Relaxed structures: Pnma YScO3(110) on Pnnm FeP2(010)

1 cell of YScO3(110) on 4 of FeP2(010), with [001] along [001]; the film is strained by +1.0% and +0.1% in the plane and −0.2% along its normal. The learned potential PET-MAD placed the film on the substrate, for up to three pairs of terminations. DFT then relaxed up to 6 Å on each side of the interface, with the rest of the substrate held and the rest of the film rigid, and the same atoms of each slab alone.

The interface (32 Fe, 48 O, 64 P, 16 Sc and 16 Y atoms), relaxed in r2SCAN+rVV10:
176
Lattice="5.4215 0 0 0 9.8365 0 0 0 53.76" pbc="T T F"
P 0.001 4.105 6.604
P 2.712 4.105 6.604
P 0.001 9.023 6.604
P 2.712 9.023 6.604
Fe 1.354 2.541 7.438
Fe 4.065 2.541 7.438
Fe 1.354 7.459 7.438
Fe 4.065 7.459 7.438
P 0.001 0.899 8.05
P 2.711 0.899 8.05
P 0.001 5.817 8.05
P 2.711 5.817 8.05
P 1.355 3.309 9.421
P 4.066 3.309 9.421
P 1.355 8.227 9.421
P 4.066 8.227 9.421
Fe 0.001 0.005 10.137
Fe 2.711 0.005 10.137
Fe 0.001 4.923 10.137
Fe 2.711 4.923 10.137
P 1.356 1.607 10.866
P 4.067 1.607 10.866
P 1.356 6.525 10.866
P 4.067 6.525 10.866
P 0 4.078 12.192
P 2.711 4.078 12.192
P 0 8.996 12.192
P 2.711 8.996 12.192
Fe 1.355 2.459 12.927
Fe 4.066 2.459 12.927
Fe 1.355 7.377 12.927
Fe 4.066 7.377 12.927
P 0 0.84 13.661
P 2.711 0.84 13.661
P 0 5.758 13.661
P 2.711 5.758 13.661
P 1.355 3.299 15.003
P 4.066 3.299 15.003
P 1.355 8.217 15.003
P 4.066 8.217 15.003
Fe 0 0 15.737
Fe 2.711 0 15.737
Fe 0 4.918 15.737
Fe 2.711 4.918 15.737
P 1.355 1.619 16.472
P 4.066 1.619 16.472
P 1.355 6.537 16.472
P 4.066 6.537 16.472
P 0 4.078 17.813
P 2.711 4.078 17.813
P 0 8.996 17.813
P 2.711 8.996 17.813
Fe 1.355 2.459 18.548
Fe 4.066 2.459 18.548
Fe 1.355 7.377 18.548
Fe 4.066 7.377 18.548
P 0 0.84 19.283
P 2.711 0.84 19.283
P 0 5.758 19.283
P 2.711 5.758 19.283
P 1.355 3.299 20.624
P 4.066 3.299 20.624
P 1.355 8.217 20.624
P 4.066 8.217 20.624
Fe 0 0 21.358
Fe 2.711 0 21.358
Fe 0 4.918 21.358
Fe 2.711 4.918 21.358
P 1.355 1.619 22.093
P 4.066 1.619 22.093
P 1.355 6.537 22.093
P 4.066 6.537 22.093
P 0.001 4.06 23.434
P 2.705 4.065 23.427
P 0.001 8.993 23.449
P 2.712 8.975 23.392
Fe 1.35 2.445 24.186
Fe 4.064 2.463 24.162
Fe 1.358 7.373 24.175
Fe 4.073 7.368 24.173
P 2.718 0.83 24.826
P 5.412 0.848 24.929
P 0.002 5.754 24.887
P 2.699 5.753 24.892
P 4.066 8.255 26.221
P 1.368 3.31 26.29
P 4.051 3.3 26.263
P 1.362 8.234 26.254
Fe 2.737 0.044 26.823
Fe 5.408 4.942 26.907
Fe 2.69 4.961 26.929
Fe 0.011 0.021 26.99
P 4.029 6.481 27.551
P 1.44 1.56 27.655
P 4.024 1.601 27.689
P 1.297 6.437 27.75
O 3.823 7.085 29.055
O 1.415 1.873 29.248
Y 2.226 8.819 29.154
O 0.139 9.105 29.18
Sc 2.535 5.593 30.023
Sc 5.006 1.039 30.065
O 3.414 9.766 30.72
Y 5.025 7.73 30.921
O 4.367 2.687 31.052
O 1.803 7.356 31.147
O 1.586 4.402 31.287
O 4.078 5.702 31.321
Y 2.288 2.278 31.458
O 0.755 0.353 31.716
Sc 5.14 4.172 32.211
Sc 2.427 9.115 32.425
O 4.073 8.023 32.914
Y 2.55 5.929 33.154
O 3.091 1.056 33.251
O 0.769 2.709 33.394
O 3.525 3.961 33.577
O 0.42 5.645 33.694
Y 5.229 0.718 33.768
O 1.347 8.529 34.035
Sc 2.415 2.506 34.614
Sc 5.126 7.425 34.615
O 3.446 6.327 35.188
Y 5.023 4.322 35.473
O 4.423 9.231 35.506
O 1.389 1.039 35.721
O 4.099 2.281 35.817
O 1.713 3.923 36.037
Y 2.31 8.834 36.065
O 0.736 6.829 36.35
Sc 5.126 0.814 36.922
Sc 2.414 5.731 36.922
O 4.095 4.635 37.497
Y 2.519 2.629 37.781
O 3.117 7.536 37.813
O 0.731 9.183 38.028
O 3.442 0.587 38.125
O 0.407 2.231 38.344
Y 5.229 7.14 38.372
O 1.383 5.134 38.658
Sc 5.126 4.039 39.231
Sc 2.415 8.957 39.231
O 3.446 2.941 39.805
Y 5.023 0.937 40.09
O 4.423 5.845 40.123
O 1.389 7.49 40.337
O 4.099 8.732 40.434
O 1.713 0.537 40.653
Y 2.31 5.448 40.681
O 0.736 3.443 40.966
Sc 2.414 2.345 41.539
Sc 5.126 7.265 41.539
O 4.064 1.233 42.085
O 3.12 4.149 42.431
Y 2.519 9.04 42.36
O 0.807 5.825 42.624
O 3.463 7.038 42.74
Y 5.242 3.839 42.949
O 0.394 8.711 42.913
O 1.337 1.779 43.238
Sc 5.126 0.671 43.727
Sc 2.473 5.589 43.961
O 3.449 9.438 44.365
Y 5.123 7.432 44.725
O 4.359 2.463 44.804
O 1.363 4.035 44.878
O 4.278 5.356 44.939
O 1.765 7.054 45.242
Y 2.19 1.961 45.33
O 0.804 0.066 45.442
Sc 5.2 3.866 46.002
Sc 2.587 8.733 46.019
O 4.399 8.19 46.693
O 2.982 0.698 47.016
O 0.569 2.45 47.1
Y 5.057 0.475 47.197

The strained slab of Pnma YScO3(110) alone (48 O, 16 Sc and 16 Y atoms), relaxed in r2SCAN+rVV10:
80
Lattice="5.4215 0 0 0 9.8365 0 0 0 32" pbc="T T F"
Y 2.346 9.322 6.891
O 3.285 7.351 6.966
O 0.271 9.106 7.05
O 1.691 1.611 7.388
Sc 5.303 1.07 8.058
Sc 2.505 5.941 8.078
O 3.53 9.744 8.639
O 4.483 2.754 8.822
Y 4.912 7.853 8.755
O 1.588 4.454 9.141
O 4.086 5.783 9.202
O 1.666 7.354 9.264
Y 2.422 2.371 9.357
O 0.745 0.355 9.708
Sc 5.196 4.219 10.107
Sc 2.422 9.132 10.35
O 4.057 8.028 10.84
Y 2.543 5.963 11.12
O 3.116 1.089 11.164
O 0.764 2.763 11.327
O 3.526 3.972 11.438
O 0.42 5.651 11.638
Y 5.239 0.758 11.723
O 1.361 8.567 11.989
Sc 2.425 2.535 12.535
Sc 5.136 7.453 12.536
O 3.456 6.355 13.109
Y 5.033 4.351 13.394
O 4.434 9.259 13.427
O 1.4 1.068 13.642
O 4.11 2.31 13.738
O 1.723 3.952 13.958
Y 2.32 8.862 13.986
O 0.746 6.858 14.271
Sc 5.136 0.843 14.843
Sc 2.425 5.76 14.843
O 4.105 4.664 15.418
Y 2.53 2.657 15.702
O 3.127 7.565 15.734
O 0.741 9.212 15.948
O 3.452 0.615 16.046
O 0.417 2.26 16.265
Y 5.24 7.168 16.293
O 1.393 5.163 16.579
Sc 5.136 4.068 17.152
Sc 2.425 8.986 17.152
O 3.456 2.97 17.726
Y 5.033 0.966 18.011
O 4.434 5.874 18.044
O 1.4 7.519 18.258
O 4.11 8.761 18.354
O 1.723 0.566 18.574
Y 2.32 5.476 18.602
O 0.746 3.472 18.887
Sc 2.425 2.374 19.459
Sc 5.136 7.294 19.46
O 4.075 1.261 20.006
Y 2.529 9.069 20.281
O 3.13 4.177 20.352
O 0.817 5.854 20.545
O 3.474 7.066 20.661
O 0.404 8.74 20.834
Y 5.252 3.867 20.87
O 1.347 1.808 21.159
Sc 5.136 0.7 21.648
Sc 2.483 5.617 21.882
O 3.459 9.467 22.286
Y 5.134 7.46 22.646
O 4.369 2.492 22.725
O 1.373 4.064 22.799
O 4.289 5.385 22.86
O 1.776 7.083 23.163
Y 2.2 1.99 23.251
O 0.814 0.095 23.363
Sc 5.21 3.895 23.922
Sc 2.597 8.762 23.94
O 4.41 8.218 24.614
O 2.992 0.726 24.937
O 0.579 2.479 25.02
Y 5.067 0.503 25.118

The interface (32 Fe, 48 O, 64 P, 16 Sc and 16 Y atoms), relaxed in r2SCAN+rVV10:
176
Lattice="5.4215 0 0 0 9.8365 0 0 0 56" pbc="T T F"
P 0.001 4.105 7.592
P 2.712 4.105 7.592
P 0.001 9.023 7.592
P 2.712 9.023 7.592
Fe 1.354 2.541 8.427
Fe 4.065 2.541 8.427
Fe 1.354 7.459 8.427
Fe 4.065 7.459 8.427
P 0.001 0.899 9.039
P 2.711 0.899 9.039
P 0.001 5.817 9.039
P 2.711 5.817 9.039
P 1.355 3.309 10.41
P 4.066 3.309 10.41
P 1.355 8.227 10.41
P 4.066 8.227 10.41
Fe 0.001 0.005 11.125
Fe 2.711 0.005 11.125
Fe 0.001 4.923 11.125
Fe 2.711 4.923 11.125
P 1.356 1.607 11.854
P 4.067 1.607 11.854
P 1.356 6.525 11.854
P 4.067 6.525 11.854
P 0 4.078 13.181
P 2.711 4.078 13.181
P 0 8.996 13.181
P 2.711 8.996 13.181
Fe 1.355 2.459 13.915
Fe 4.066 2.459 13.915
Fe 1.355 7.377 13.915
Fe 4.066 7.377 13.915
P 0 0.84 14.65
P 2.711 0.84 14.65
P 0 5.758 14.65
P 2.711 5.758 14.65
P 1.355 3.299 15.991
P 4.066 3.299 15.991
P 1.355 8.217 15.991
P 4.066 8.217 15.991
Fe 0 0 16.726
Fe 2.711 0 16.726
Fe 0 4.918 16.726
Fe 2.711 4.918 16.726
P 1.355 1.619 17.46
P 4.066 1.619 17.46
P 1.355 6.537 17.46
P 4.066 6.537 17.46
P 0 4.078 18.802
P 2.711 4.078 18.802
P 0 8.996 18.802
P 2.711 8.996 18.802
Fe 1.355 2.459 19.536
Fe 4.066 2.459 19.536
Fe 1.355 7.377 19.536
Fe 4.066 7.377 19.536
P 0 0.84 20.271
P 2.711 0.84 20.271
P 0 5.758 20.271
P 2.711 5.758 20.271
P 1.355 3.299 21.612
P 4.066 3.299 21.612
P 1.355 8.217 21.612
P 4.066 8.217 21.612
Fe 0 0 22.347
Fe 2.711 0 22.347
Fe 0 4.918 22.347
Fe 2.711 4.918 22.347
P 1.355 1.619 23.081
P 4.066 1.619 23.081
P 1.355 6.537 23.081
P 4.066 6.537 23.081
P 2.706 4.064 24.426
P 5.42 4.07 24.415
P 0.008 8.975 24.386
P 2.702 8.99 24.435
Fe 4.069 7.381 25.149
Fe 1.351 2.46 25.159
Fe 4.062 2.456 25.156
Fe 1.359 7.355 25.184
P 0.004 0.829 25.817
P 2.691 0.845 25.901
P 2.716 5.757 25.884
P 5.415 5.754 25.887
P 4.092 3.345 27.219
P 4.075 8.257 27.193
P 1.348 3.306 27.278
P 1.352 8.219 27.294
Fe 0.034 0.043 27.82
Fe 2.72 4.947 27.908
Fe 0.006 4.964 27.927
Fe 2.721 0.021 27.961
P 4.109 1.578 28.503
P 4.065 6.515 28.641
P 1.278 1.585 28.725
P 1.348 6.441 28.683
O 2.907 9.105 29.926
O 4.001 1.954 30.055
O 1.195 6.948 30.245
Y 4.965 8.79 30.232
Sc 2.36 0.809 30.957
Sc 4.944 5.698 31.012
O 3.651 4.426 31.675
Y 4.928 2.581 31.972
O 4.323 7.44 31.957
O 1.144 9.26 32.053
O 3.912 0.585 32.333
O 1.63 2.279 32.397
Y 2.156 7.244 32.384
O 0.787 5.252 32.584
Sc 2.372 4.089 33.226
Sc 4.994 8.978 33.355
O 3.965 2.939 33.937
Y 2.421 1.009 34.165
O 3.03 5.909 34.151
O 0.64 7.512 34.387
O 3.315 8.776 34.521
O 0.297 0.574 34.715
Y 5.152 5.469 34.703
O 1.258 3.514 34.988
Sc 5.032 2.39 35.602
Sc 2.321 7.307 35.602
O 3.352 1.292 36.176
O 4.33 4.196 36.494
Y 4.929 9.124 36.461
O 1.296 5.841 36.708
O 4.006 7.082 36.804
O 1.619 8.724 37.024
Y 2.216 3.798 37.052
O 0.642 1.794 37.337
Sc 2.321 0.696 37.91
Sc 5.032 5.616 37.91
O 4.001 9.437 38.484
O 3.023 2.501 38.801
Y 2.426 7.43 38.769
O 0.637 4.148 39.015
O 3.348 5.388 39.113
O 0.313 7.032 39.332
Y 5.136 2.105 39.359
O 1.289 0.099 39.645
Sc 2.321 3.922 40.218
Sc 5.032 8.84 40.218
O 3.352 7.742 40.792
O 4.33 0.81 41.11
Y 4.929 5.738 41.077
O 1.296 2.455 41.325
O 4.006 3.697 41.421
O 1.619 5.339 41.641
Y 2.216 0.413 41.669
O 0.642 8.245 41.953
Sc 5.032 2.23 42.526
Sc 2.321 7.147 42.526
O 4.002 6.025 43.129
Y 2.466 4.098 43.377
O 2.991 8.954 43.414
O 0.62 0.726 43.519
O 3.332 2.028 43.749
O 0.365 3.633 44.044
Y 5.111 8.523 43.965
O 1.299 6.566 44.202
Sc 2.21 0.543 44.753
Sc 5.152 5.457 44.93
O 3.439 4.31 45.471
O 4.392 7.216 45.698
Y 4.7 2.283 45.784
O 1.16 8.948 45.846
O 3.88 0.261 45.951
O 1.399 1.952 46.212
Y 2.283 7.057 46.211
O 0.972 5.279 46.681
Sc 2.183 3.689 46.882
Sc 4.86 8.766 47.184
O 3.506 2.525 47.708
Y 2.262 0.504 47.863
O 3.048 8.297 47.899
O 0.308 0.097 48.429

The strained slab of Pnma YScO3(110) alone (48 O, 16 Sc and 16 Y atoms), relaxed in r2SCAN+rVV10:
80
Lattice="5.4215 0 0 0 9.8365 0 0 0 32" pbc="T T F"
O 2.99 9.488 6.656
O 0.304 1.3 7.168
Y 4.953 9.095 7.191
O 0.773 7.085 7.362
Sc 2.119 0.835 7.883
Sc 4.87 5.922 8.181
O 3.659 4.331 8.392
Y 4.963 2.547 8.85
O 4.086 7.643 8.858
O 1.135 9.339 9.112
O 3.834 0.656 9.216
Y 1.964 7.324 9.287
O 1.652 2.393 9.356
O 0.704 5.303 9.593
Sc 2.416 4.151 10.125
Sc 4.888 9.06 10.306
O 3.98 3.039 10.86
O 3.048 5.971 11.023
Y 2.373 1.091 11.099
O 0.588 7.575 11.32
O 3.294 8.879 11.536
O 0.249 0.653 11.64
Y 5.146 5.504 11.692
O 1.266 3.57 11.927
Sc 5.006 2.454 12.536
Sc 2.295 7.372 12.536
O 3.326 1.356 13.11
O 4.303 4.26 13.428
Y 4.903 9.188 13.395
O 1.27 5.905 13.642
O 3.979 7.146 13.739
Y 2.19 3.862 13.986
O 1.593 8.789 13.958
O 0.616 1.858 14.271
Sc 2.295 0.76 14.844
Sc 5.006 5.68 14.844
O 3.975 9.501 15.418
O 2.997 2.565 15.735
Y 2.399 7.494 15.703
O 0.611 4.212 15.949
O 3.321 5.452 16.047
Y 5.109 2.169 16.294
O 0.287 7.096 16.266
O 1.263 0.163 16.579
Sc 2.295 3.986 17.152
Sc 5.006 8.905 17.152
O 3.326 7.806 17.726
O 4.303 0.874 18.044
Y 4.903 5.802 18.011
O 1.27 2.519 18.259
O 3.979 3.761 18.355
Y 2.19 0.477 18.603
O 1.593 5.403 18.575
O 0.616 8.309 18.887
Sc 5.006 2.294 19.46
Sc 2.295 7.211 19.46
O 3.976 6.089 20.063
Y 2.44 4.162 20.311
O 2.964 9.018 20.348
O 0.594 0.79 20.453
O 3.306 2.092 20.683
Y 5.085 8.587 20.899
O 0.339 3.697 20.978
O 1.273 6.63 21.136
Sc 2.183 0.607 21.687
Sc 5.125 5.521 21.864
O 3.413 4.374 22.405
O 4.366 7.28 22.633
Y 4.674 2.347 22.718
O 1.134 9.012 22.78
O 3.854 0.325 22.885
O 1.373 2.016 23.146
Y 2.256 7.121 23.145
O 0.946 5.343 23.616
Sc 2.156 3.753 23.816
Sc 4.834 8.83 24.117
O 3.479 2.589 24.642
Y 2.236 0.568 24.797
O 3.022 8.361 24.833
O 0.282 0.161 25.363
